Relaxed structures from a DFT study of Mo substituting for Ni at the Σ3 (112)[1-10] symmetric tilt grain boundary in CsCl-type NiAl

They can include metastable forms and reference structures, such as a clean host or a free molecule. Learned potentials proposed many of the starting structures, and made any amorphous part.

A slab (Al88MoNi87), relaxed in r2SCAN with the first 24 atoms held:
176
Lattice="8.0999 4.9602 0 -8.0999 4.9602 0 0 0 37.57" pbc="T T F"
Al -3.037 2.486 18.064
Al 1.013 2.486 18.064
Ni -7.087 4.933 18.107
Ni -3.037 4.933 18.107
Ni 1.013 4.933 18.107
Ni 5.063 4.933 18.107
Al -3.037 7.446 18.064
Al 1.013 7.446 18.064
Al -1.012 0.849 19.371
Ni -5.062 3.335 19.375
Ni -1.012 3.335 19.375
Ni 3.038 3.335 19.375
Al -5.062 5.809 19.371
Al -1.012 5.809 19.371
Al 3.038 5.809 19.371
Ni -1.012 8.295 19.375
Ni -7.087 4.955 20.629
Ni -3.037 4.955 20.629
Ni 1.013 4.955 20.629
Ni 5.063 4.955 20.629
Al -3.037 2.508 20.678
Al 1.013 2.507 20.678
Al -3.037 7.468 20.678
Al 1.013 7.468 20.678
Al -3.039 4.102 6.502
Al 1.011 4.102 6.502
Al 5.061 4.102 6.502
Al 1.011 9.062 6.502
Ni 1.011 1.573 6.65
Ni -3.039 6.534 6.65
Ni 1.011 6.534 6.65
Ni 5.061 6.534 6.65
Al -1.014 2.479 7.501
Al 3.036 2.479 7.501
Al -1.014 7.439 7.501
Al 3.036 7.439 7.501
Ni -5.064 4.981 7.604
Ni -1.014 4.981 7.604
Ni 3.036 4.981 7.604
Ni 7.086 4.981 7.604
Al 1.012 0.806 8.839
Ni -3.038 3.286 8.804
Ni 1.012 3.286 8.804
Ni 5.062 3.286 8.804
Al -3.038 5.766 8.839
Al 1.012 5.766 8.839
Al 5.062 5.766 8.839
Ni 1.012 8.247 8.804
Ni -1.013 1.682 9.945
Al -5.063 4.146 9.934
Al -1.013 4.146 9.934
Al 3.037 4.146 9.934
Ni -5.063 6.642 9.945
Ni -1.012 6.642 9.945
Ni 3.037 6.642 9.945
Al -1.013 9.106 9.934
Al -3.038 2.472 11.135
Al 1.012 2.472 11.135
Ni -7.087 4.942 11.143
Ni -3.037 4.942 11.144
Ni 1.013 4.942 11.143
Ni 5.063 4.942 11.144
Al -3.038 7.432 11.135
Al 1.012 7.432 11.135
Al -1.012 0.829 12.292
Ni -5.062 3.302 12.278
Ni -1.012 3.302 12.278
Ni 3.038 3.302 12.278
Al -5.062 5.789 12.291
Al -1.012 5.789 12.291
Al 3.038 5.789 12.292
Ni -1.012 8.262 12.278
Ni 1.013 1.665 13.48
Al -3.037 4.14 13.465
Al 1.013 4.14 13.465
Al 5.063 4.14 13.465
Ni -3.037 6.625 13.48
Ni 1.013 6.625 13.48
Ni 5.063 6.625 13.48
Al 1.013 9.1 13.465
Al -1.012 2.484 14.644
Al 3.038 2.484 14.644
Ni -5.062 4.968 14.628
Ni -1.012 4.968 14.628
Ni 3.038 4.968 14.628
Ni 7.088 4.968 14.628
Al -1.012 7.444 14.644
Al 3.038 7.444 14.644
Al 1.013 0.831 15.806
Ni -3.037 3.327 15.788
Ni 1.013 3.327 15.789
Ni 5.063 3.327 15.788
Al -3.037 5.791 15.806
Al 1.013 5.791 15.806
Al 5.063 5.791 15.806
Ni 1.014 8.287 15.789
Ni -1.012 1.651 17.018
Al -5.062 4.141 16.985
Al -1.012 4.141 16.985
Al 3.038 4.141 16.985
Ni -5.062 6.612 17.018
Ni -1.012 6.612 17.018
Ni 3.038 6.612 17.018
Al -1.012 9.101 16.985
Ni -1.013 1.669 21.721
Ni -5.061 6.628 21.723
Ni -1.012 6.628 21.724
Ni 3.039 6.629 21.721
Al -5.062 4.16 21.755
Al -1.011 4.159 21.756
Al 3.038 4.16 21.758
Al -1.012 9.12 21.758
Al 1.011 0.848 22.932
Ni -3.037 3.352 22.946
Al -3.037 5.814 22.935
Al 1.016 5.808 22.932
Al 5.063 5.812 22.937
Ni 1.012 3.344 22.959
Ni 5.064 3.352 22.959
Ni 1.014 8.304 22.959
Al -1.017 2.498 24.088
Al 3.04 2.501 24.09
Ni -5.06 4.99 24.101
Ni -1.014 4.99 24.102
Ni 3.042 4.985 24.111
Ni 7.084 4.984 24.111
Al -1.014 7.461 24.09
Al 3.043 7.458 24.088
Ni 1.011 1.684 25.267
Al -3.037 4.16 25.273
Al 1.008 4.166 25.285
Al 5.063 4.161 25.305
Ni -3.037 6.645 25.289
Ni 1.014 6.644 25.267
Ni 5.063 6.632 25.286
Al 1.018 9.126 25.285
Al -1.012 0.841 26.439
Ni -5.054 3.308 26.424
Ni -1.02 3.308 26.423
Ni 3.029 3.307 26.429
Al -5.06 5.809 26.434
Al -1.015 5.809 26.434
Al 3.038 5.802 26.44
Ni -1.002 8.268 26.429
Al -3.037 2.505 27.629
Al 1.002 2.517 27.623
Ni -7.065 5.022 27.628
Ni -3.037 4.985 27.603
Ni 0.991 5.022 27.628
Al 1.023 7.477 27.623
Ni 5.063 5.004 27.677
Al -3.037 7.47 27.663
Al -5.047 4.143 28.721
Al -1.027 4.143 28.721
Al 3.014 4.142 28.726
Al -0.989 9.101 28.726
Ni -1.021 1.669 28.769
Ni -5.08 6.624 28.778
Ni -0.995 6.624 28.779
Ni 3.046 6.63 28.768
Ni 0.979 3.378 29.944
Ni 1.046 8.339 29.944
Al 1.004 0.868 30.029
Ni -3.037 3.358 29.966
Al 1.022 5.828 30.029
Al -3.037 5.762 30.054
Al 5.063 5.913 30.133
Mo 5.063 3.36 30.215
Ni -5.089 4.9 30.917
Ni -0.984 4.9 30.916
Ni 3.017 4.918 30.929
Ni 7.109 4.917 30.929
Al -0.986 2.482 31.086
Al 3.012 7.442 31.086
Al 2.86 2.441 31.17
Al -0.835 7.4 31.171

A slab (Al88MoNi87), relaxed in r2SCAN with the first 24 atoms held:
176
Lattice="8.0999 4.9602 0 -8.0999 4.9602 0 0 0 37.57" pbc="T T F"
Al -3.037 2.486 18.064
Al 1.013 2.486 18.064
Ni -7.087 4.933 18.107
Ni -3.037 4.933 18.107
Ni 1.013 4.933 18.107
Ni 5.063 4.933 18.107
Al -3.037 7.446 18.064
Al 1.013 7.446 18.064
Al -1.012 0.849 19.371
Ni -5.062 3.335 19.375
Ni -1.012 3.335 19.375
Ni 3.038 3.335 19.375
Al -5.062 5.809 19.371
Al -1.012 5.809 19.371
Al 3.038 5.809 19.371
Ni -1.012 8.295 19.375
Ni -7.087 4.955 20.629
Ni -3.037 4.955 20.629
Ni 1.013 4.955 20.629
Ni 5.063 4.955 20.629
Al -3.037 2.508 20.678
Al 1.013 2.507 20.678
Al -3.037 7.468 20.678
Al 1.013 7.468 20.678
Al -3.04 4.104 6.503
Al 1.01 4.104 6.503
Al 5.06 4.104 6.503
Al 1.01 9.064 6.503
Ni 1.011 1.575 6.65
Ni -3.039 6.535 6.65
Ni 1.011 6.535 6.65
Ni 5.06 6.535 6.65
Al -1.014 2.481 7.501
Al 3.036 2.481 7.501
Al -1.014 7.441 7.501
Al 3.036 7.441 7.501
Ni -5.065 4.983 7.604
Ni -1.015 4.983 7.604
Ni 3.035 4.982 7.604
Ni 7.085 4.983 7.604
Al 1.011 0.808 8.839
Ni -3.039 3.288 8.804
Ni 1.012 3.288 8.804
Ni 5.061 3.288 8.804
Al -3.039 5.768 8.839
Al 1.011 5.768 8.839
Al 5.061 5.768 8.839
Ni 1.012 8.248 8.804
Ni -1.013 1.683 9.945
Al -5.063 4.147 9.934
Al -1.013 4.147 9.934
Al 3.037 4.147 9.934
Ni -5.063 6.643 9.946
Ni -1.013 6.644 9.945
Ni 3.037 6.644 9.946
Al -1.013 9.107 9.934
Al -3.038 2.473 11.135
Al 1.012 2.473 11.135
Ni -7.088 4.944 11.144
Ni -3.038 4.944 11.144
Ni 1.012 4.944 11.144
Ni 5.062 4.944 11.144
Al -3.038 7.433 11.135
Al 1.012 7.433 11.135
Al -1.013 0.83 12.292
Ni -5.063 3.303 12.278
Ni -1.013 3.304 12.279
Ni 3.037 3.303 12.278
Al -5.063 5.79 12.292
Al -1.012 5.79 12.291
Al 3.037 5.79 12.292
Ni -1.013 8.264 12.278
Ni 1.013 1.666 13.48
Al -3.037 4.14 13.465
Al 1.013 4.14 13.465
Al 5.063 4.14 13.465
Ni -3.037 6.625 13.48
Ni 1.013 6.625 13.48
Ni 5.063 6.626 13.48
Al 1.012 9.1 13.465
Al -1.012 2.485 14.644
Al 3.038 2.484 14.644
Ni -5.062 4.968 14.627
Ni -1.012 4.969 14.628
Ni 3.038 4.968 14.627
Ni 7.088 4.969 14.628
Al -1.012 7.445 14.644
Al 3.038 7.444 14.644
Al 1.013 0.831 15.806
Ni -3.037 3.327 15.789
Ni 1.013 3.327 15.789
Ni 5.063 3.327 15.789
Al -3.037 5.791 15.806
Al 1.013 5.791 15.806
Al 5.062 5.791 15.806
Ni 1.013 8.287 15.789
Ni -1.012 1.651 17.016
Al -5.062 4.141 16.985
Al -1.012 4.142 16.985
Al 3.038 4.141 16.985
Ni -5.062 6.611 17.019
Ni -1.012 6.613 17.016
Ni 3.037 6.611 17.019
Al -1.012 9.102 16.985
Ni -1.012 1.669 21.711
Ni -5.064 6.629 21.731
Ni -1.012 6.626 21.725
Ni 3.04 6.63 21.731
Al -5.062 4.16 21.757
Al -1.012 4.156 21.753
Al 3.038 4.16 21.757
Al -1.012 9.12 21.763
Al 1.004 0.845 22.936
Al -3.038 5.807 22.93
Al 1.014 5.807 22.93
Al 5.072 5.805 22.936
Ni -3.034 3.346 22.954
Ni 1.01 3.345 22.955
Ni 5.061 3.342 22.958
Ni 1.015 8.302 22.958
Al -1.012 2.482 24.081
Al 3.032 2.509 24.097
Ni -5.065 4.995 24.104
Ni -1.013 4.974 24.104
Ni 3.04 4.995 24.104
Ni 7.088 4.955 24.142
Al -1.012 7.451 24.092
Al 3.044 7.469 24.098
Ni 1.014 1.682 25.272
Al -3.038 4.162 25.285
Al 1.013 4.162 25.285
Al 5.054 4.162 25.293
Ni -3.05 6.646 25.255
Ni 1.025 6.646 25.255
Ni 5.061 6.643 25.272
Al 1.022 9.122 25.293
Al -1.013 0.831 26.44
Ni -1.013 3.274 26.41
Al -5.063 5.815 26.439
Al -1.013 5.772 26.418
Al 3.038 5.816 26.439
Ni -1.012 8.26 26.435
Ni -5.04 3.335 26.462
Ni 3.016 3.335 26.461
Al -3.036 2.502 27.644
Al 1.011 2.502 27.643
Ni -7.07 5.02 27.632
Ni -3.071 4.98 27.639
Ni 1.045 4.979 27.639
Ni 5.043 5.021 27.632
Al -3.083 7.485 27.634
Al 1.057 7.483 27.635
Al -1.012 4.041 28.735
Al -1.013 9.129 28.74
Ni -1.013 1.629 28.786
Al -5.063 4.124 28.772
Al 3.038 4.124 28.772
Ni -5.087 6.603 28.792
Ni 3.061 6.603 28.793
Mo -1.014 6.584 28.852
Ni -3.035 3.322 30.009
Ni 1.01 3.321 30.008
Ni 5.038 3.346 30.018
Ni 1.035 8.307 30.017
Al 1.005 0.832 30.084
Al 5.069 5.792 30.085
Al -3.091 5.776 30.165
Al 1.065 5.776 30.162
Ni -1.012 4.824 30.974
Ni -5.101 4.884 30.964
Ni 3.076 4.885 30.963
Ni 7.088 4.904 30.954
Al -1.013 2.426 31.115
Al 3.021 2.461 31.114
Al 3.051 7.421 31.113
Al -1.012 7.484 31.195

A slab (Al88MoNi87), relaxed in r2SCAN with the first 24 atoms held:
176
Lattice="8.0999 4.9602 0 -8.0999 4.9602 0 0 0 37.57" pbc="T T F"
Al -3.037 2.486 18.064
Al 1.013 2.486 18.064
Ni -7.087 4.933 18.107
Ni -3.037 4.933 18.107
Ni 1.013 4.933 18.107
Ni 5.063 4.933 18.107
Al -3.037 7.446 18.064
Al 1.013 7.446 18.064
Al -1.012 0.849 19.371
Ni -5.062 3.335 19.375
Ni -1.012 3.335 19.375
Ni 3.038 3.335 19.375
Al -5.062 5.809 19.371
Al -1.012 5.809 19.371
Al 3.038 5.809 19.371
Ni -1.012 8.295 19.375
Ni -7.087 4.955 20.629
Ni -3.037 4.955 20.629
Ni 1.013 4.955 20.629
Ni 5.063 4.955 20.629
Al -3.037 2.508 20.678
Al 1.013 2.507 20.678
Al -3.037 7.468 20.678
Al 1.013 7.468 20.678
Mo -3.04 6.468 6.303
Al -3.036 3.939 6.434
Al 5.062 4.101 6.425
Al 1.015 4.098 6.487
Al 1.01 9.058 6.486
Ni 1.037 1.57 6.634
Ni 0.99 6.53 6.634
Ni 5.063 6.489 6.698
Al -0.993 2.457 7.514
Al 3.033 2.493 7.55
Al 3.019 7.418 7.515
Al -1.009 7.452 7.548
Ni -5.071 4.964 7.574
Ni -1.003 4.963 7.575
Ni 3.032 4.984 7.618
Ni 7.092 4.983 7.617
Al 1.015 0.809 8.833
Ni -3.037 3.274 8.804
Ni 1.008 3.293 8.792
Ni 5.063 3.295 8.785
Al -3.037 5.777 8.767
Al 1.009 5.769 8.833
Ni 1.016 8.254 8.792
Al 5.063 5.755 8.864
Al -5.063 4.144 9.924
Al -1.012 4.144 9.924
Al 3.032 4.141 9.943
Al -1.007 9.101 9.943
Ni -1.006 1.679 9.962
Ni -5.073 6.635 9.971
Ni -1.002 6.636 9.97
Ni 3.03 6.64 9.962
Al -3.038 2.468 11.138
Al 1.011 2.484 11.138
Ni -3.037 4.946 11.095
Ni 5.063 4.923 11.138
Ni -7.086 4.957 11.144
Ni 1.012 4.956 11.145
Al -3.037 7.427 11.124
Al 1.014 7.444 11.138
Al -1.015 0.829 12.297
Ni -5.058 3.305 12.276
Ni -1.017 3.304 12.275
Ni 3.04 3.305 12.29
Al -5.057 5.787 12.294
Al -1.017 5.788 12.294
Al 3.041 5.789 12.296
Ni -1.014 8.265 12.29
Ni 1.016 1.668 13.48
Al -3.037 4.143 13.452
Al 1.011 4.143 13.465
Al 5.063 4.141 13.467
Ni -3.037 6.625 13.477
Ni 1.01 6.628 13.479
Ni 5.063 6.63 13.487
Al 1.015 9.104 13.464
Al -1.012 2.486 14.642
Al 3.04 2.484 14.646
Ni -5.056 4.967 14.626
Ni -1.017 4.967 14.627
Ni 3.038 4.969 14.631
Ni 7.088 4.969 14.631
Al -1.013 7.444 14.647
Al 3.038 7.446 14.642
Al 1.015 0.83 15.806
Ni -3.037 3.331 15.789
Ni 1.013 3.325 15.787
Ni 5.063 3.329 15.793
Al -3.037 5.793 15.806
Al 1.01 5.79 15.806
Al 5.063 5.793 15.808
Ni 1.014 8.286 15.787
Ni -1.011 1.65 17.016
Al -5.062 4.141 16.985
Al -1.012 4.141 16.985
Al 3.037 4.141 16.986
Ni -5.062 6.611 17.018
Ni -1.013 6.611 17.018
Ni 3.037 6.61 17.015
Al -1.011 9.101 16.986
Ni -1.012 1.669 21.723
Ni -5.062 6.628 21.723
Ni -1.012 6.628 21.723
Ni 3.038 6.629 21.723
Al -5.062 4.16 21.757
Al -1.012 4.16 21.757
Al 3.038 4.16 21.757
Al -1.012 9.12 21.757
Al 1.013 0.85 22.933
Al -3.037 5.81 22.933
Al 1.013 5.81 22.933
Al 5.063 5.81 22.933
Ni -3.037 3.346 22.957
Ni 1.013 3.346 22.957
Ni 5.063 3.346 22.957
Ni 1.013 8.307 22.957
Al -1.012 2.503 24.09
Al 3.038 2.503 24.09
Ni -5.061 4.99 24.106
Ni -1.011 4.99 24.106
Ni 3.038 4.99 24.106
Ni 7.088 4.99 24.106
Al -1.012 7.463 24.09
Al 3.038 7.464 24.09
Ni 1.013 1.689 25.271
Al -3.037 4.169 25.286
Al 1.013 4.169 25.287
Al 5.063 4.169 25.287
Ni -3.037 6.649 25.272
Ni 1.013 6.649 25.271
Ni 5.063 6.649 25.272
Al 1.013 9.129 25.287
Al -1.012 0.849 26.434
Ni -5.062 3.314 26.431
Ni -1.012 3.314 26.431
Ni 3.038 3.314 26.431
Al -5.062 5.809 26.434
Al -1.012 5.809 26.434
Al 3.038 5.809 26.433
Ni -1.012 8.274 26.431
Al -3.037 2.521 27.633
Al 1.013 2.521 27.633
Ni -7.087 5.019 27.626
Ni -3.037 5.019 27.626
Ni 1.013 5.019 27.626
Ni 5.063 5.019 27.626
Al -3.037 7.481 27.633
Al 1.013 7.482 27.633
Al -5.062 4.145 28.73
Al -1.013 4.145 28.73
Al 3.037 4.145 28.73
Al -1.012 9.105 28.73
Ni -1.012 1.666 28.763
Ni -5.062 6.626 28.763
Ni -1.012 6.626 28.763
Ni 3.038 6.626 28.763
Ni -3.038 3.359 29.966
Ni 1.011 3.359 29.966
Ni 5.062 3.359 29.966
Ni 1.012 8.319 29.966
Al 1.012 0.857 30.068
Al -3.038 5.818 30.067
Al 1.012 5.818 30.068
Al 5.062 5.818 30.067
Ni -5.063 4.914 30.917
Ni -1.013 4.914 30.918
Ni 3.037 4.914 30.917
Ni 7.087 4.914 30.917
Al -1.013 2.483 31.067
Al 3.037 2.483 31.066
Al -1.013 7.443 31.067
Al 3.037 7.443 31.066

A slab (Al88MoNi87, net moment 1.4 μB), relaxed in r2SCAN with the first 24 atoms held:
176
Lattice="8.0999 4.9602 0 -8.0999 4.9602 0 0 0 37.57" pbc="T T F"
Al -3.037 2.486 18.064
Al 1.013 2.486 18.064
Ni -7.087 4.933 18.107
Ni -3.037 4.933 18.107
Ni 1.013 4.933 18.107
Ni 5.063 4.933 18.107
Al -3.037 7.446 18.064
Al 1.013 7.446 18.064
Al -1.012 0.849 19.371
Ni -5.062 3.335 19.375
Ni -1.012 3.335 19.375
Ni 3.038 3.335 19.375
Al -5.062 5.809 19.371
Al -1.012 5.809 19.371
Al 3.038 5.809 19.371
Ni -1.012 8.295 19.375
Ni -7.087 4.955 20.629
Ni -3.037 4.955 20.629
Ni 1.013 4.955 20.629
Ni 5.063 4.955 20.629
Al -3.037 2.508 20.678
Al 1.013 2.507 20.678
Al -3.037 7.468 20.678
Al 1.013 7.468 20.678
Mo -3.04 6.443 6.276
Al -3.036 3.912 6.408
Al 5.061 4.097 6.432
Al 1.006 4.1 6.492
Al 1.019 9.06 6.492
Ni 1.039 1.57 6.634
Ni 0.987 6.53 6.635
Ni 5.063 6.477 6.691
Al -0.994 2.453 7.51
Al 3.02 7.414 7.511
Al 3.026 2.495 7.555
Ni -5.044 4.969 7.567
Ni -1.03 4.967 7.569
Ni 3.031 4.979 7.618
Ni 7.093 4.978 7.617
Al -1.002 7.453 7.554
Al 1.021 0.806 8.83
Ni -3.037 3.281 8.791
Ni 1.002 3.292 8.797
Ni 5.062 3.292 8.781
Al -3.037 5.779 8.791
Al 1.003 5.767 8.831
Ni 1.022 8.253 8.797
Al 5.062 5.757 8.863
Al -5.059 4.145 9.925
Al -1.015 4.145 9.926
Al 3.031 4.142 9.943
Al -1.006 9.102 9.943
Ni -1.006 1.681 9.958
Ni -5.068 6.635 9.97
Ni -1.007 6.636 9.97
Ni 3.03 6.641 9.957
Al -3.038 2.472 11.132
Al 1.012 2.482 11.138
Ni -3.037 4.945 11.111
Ni 5.063 4.932 11.141
Ni -7.083 4.955 11.143
Ni 1.009 4.954 11.144
Al -3.037 7.431 11.127
Al 1.013 7.441 11.138
Al -1.013 0.83 12.295
Ni -5.058 3.305 12.277
Ni -1.016 3.304 12.277
Ni 3.04 3.305 12.289
Al -5.058 5.788 12.295
Al -1.016 5.788 12.295
Al 3.039 5.79 12.294
Ni -1.014 8.266 12.29
Ni 1.015 1.667 13.481
Al -3.037 4.143 13.456
Al 1.011 4.143 13.465
Al 5.063 4.142 13.467
Ni -3.037 6.625 13.479
Ni 1.01 6.627 13.481
Ni 5.063 6.629 13.483
Al 1.015 9.103 13.464
Al -1.012 2.485 14.643
Al 3.039 2.484 14.647
Ni -5.058 4.967 14.627
Ni -1.016 4.967 14.628
Ni 3.038 4.969 14.63
Ni 7.088 4.969 14.63
Al -1.013 7.444 14.647
Al 3.038 7.445 14.643
Al 1.015 0.83 15.806
Ni -3.036 3.33 15.788
Ni 1.013 3.326 15.787
Ni 5.063 3.329 15.792
Al -3.037 5.792 15.806
Al 1.011 5.79 15.806
Al 5.063 5.792 15.807
Ni 1.014 8.286 15.787
Ni -1.012 1.65 17.016
Al -5.062 4.141 16.985
Al -1.012 4.141 16.985
Al 3.037 4.141 16.986
Ni -5.062 6.611 17.019
Ni -1.013 6.611 17.018
Ni 3.037 6.61 17.015
Al -1.011 9.101 16.986
Ni -1.012 1.669 21.723
Ni -5.062 6.629 21.723
Ni -1.012 6.629 21.723
Ni 3.038 6.629 21.723
Al -5.062 4.16 21.757
Al -1.012 4.16 21.757
Al 3.038 4.16 21.757
Al -1.012 9.12 21.757
Al 1.013 0.85 22.933
Al -3.037 5.81 22.933
Al 1.013 5.81 22.933
Al 5.063 5.81 22.933
Ni -3.037 3.346 22.957
Ni 1.013 3.346 22.957
Ni 5.063 3.347 22.957
Ni 1.013 8.307 22.957
Al -1.012 2.503 24.09
Al 3.038 2.503 24.09
Ni -5.061 4.99 24.106
Ni -1.012 4.99 24.106
Ni 3.038 4.99 24.106
Ni 7.088 4.99 24.106
Al -1.012 7.464 24.09
Al 3.038 7.464 24.09
Ni 1.013 1.689 25.272
Al -3.037 4.169 25.287
Al 1.013 4.169 25.287
Al 5.063 4.169 25.287
Ni -3.037 6.649 25.272
Ni 1.013 6.649 25.272
Ni 5.063 6.649 25.272
Al 1.013 9.129 25.287
Al -1.012 0.849 26.434
Ni -5.062 3.314 26.431
Ni -1.012 3.314 26.431
Ni 3.038 3.314 26.431
Al -5.062 5.809 26.434
Al -1.012 5.809 26.434
Al 3.038 5.809 26.434
Ni -1.012 8.274 26.431
Al -3.037 2.522 27.633
Al 1.013 2.522 27.634
Ni -7.087 5.019 27.626
Ni -3.037 5.019 27.626
Ni 1.013 5.019 27.626
Ni 5.063 5.019 27.626
Al -3.037 7.482 27.633
Al 1.013 7.482 27.634
Al -5.063 4.145 28.73
Al -1.013 4.145 28.73
Al 3.037 4.145 28.73
Al -1.013 9.105 28.73
Ni -1.012 1.666 28.763
Ni -5.062 6.626 28.763
Ni -1.012 6.626 28.763
Ni 3.037 6.626 28.763
Ni -3.038 3.359 29.966
Ni 1.012 3.359 29.966
Ni 5.061 3.359 29.966
Ni 1.012 8.319 29.966
Al 1.012 0.858 30.068
Al -3.038 5.818 30.067
Al 1.012 5.818 30.068
Al 5.062 5.818 30.068
Ni -5.063 4.915 30.917
Ni -1.013 4.915 30.917
Ni 3.037 4.915 30.917
Ni 7.087 4.915 30.917
Al -1.013 2.483 31.067
Al 3.037 2.483 31.066
Al -1.013 7.443 31.066
Al 3.037 7.443 31.067
